Relaxed structures from a DFT study of the aqueous cleavage of the Si-Si bond of SiH(SiH3)2-SiH3 (a cluster model of silicon) by HCl; 3 further explicit waters, its parts already together

They can include metastable forms and fragments. Learned potentials proposed many of the starting structures.

The reactants' complex (1 Cl, 17 H, 3 O and 4 Si atoms, singlet), relaxed in B3LYP-D4 in a continuum of water:
25
pbc="F F F"
Si 2.431 1.571 -1.911
Si 0.084 1.477 -1.882
Si -0.766 1.784 0.286
Si -0.738 -0.498 -2.854
Cl 1.307 -1.182 -0.028
O -1.396 -2.366 0.827
O 1.033 -0.491 2.966
O -1.291 -1.425 3.142
H 2.998 1.728 -0.548
H 2.87 2.755 -2.708
H 3.03 0.371 -2.549
H -0.415 2.616 -2.715
H -1.61 3.013 0.329
H -1.621 0.648 0.713
H 0.32 1.963 1.285
H 0.355 -1.391 -3.317
H -1.61 -1.251 -1.917
H -1.567 -0.161 -4.048
H -0.543 -2.017 0.452
H -2.093 -1.963 0.284
H -1.41 -1.847 2.179
H 1.218 -0.655 2.002
H 1.05 0.474 3.069
H -0.322 -1.008 3.144
H -1.313 -2.146 3.797

The products' complex (1 Cl, 17 H, 3 O and 4 Si atoms, singlet), relaxed in B3LYP-D4 in a continuum of water:
25
pbc="F F F"
Si 1.119 -0.667 2.291
Si 1.217 0.801 0.473
Si 0.346 2.96 0.691
Si 0.295 -3.038 -1.176
Cl 3.248 1.705 1.55
O -0.575 0.793 -2.922
O -2.522 0.058 0.927
O -0.285 0.03 -0.433
H -0.057 -1.579 2.229
H 1.022 0.114 3.551
H 2.344 -1.505 2.348
H 2.058 0.485 -0.697
H 1.19 3.948 -0.033
H 0.299 3.346 2.125
H -1.04 3.064 0.148
H -0.982 -2.97 -0.43
H 0.204 -2.244 -2.425
H 1.409 -2.538 -0.335
H 0.568 -4.455 -1.531
H -1.259 1.47 -3.046
H -0.843 0.058 -3.496
H -2.939 -0.816 0.99
H -3.205 0.633 0.544
H -0.438 0.318 -1.386
H -1.172 0.029 0.044
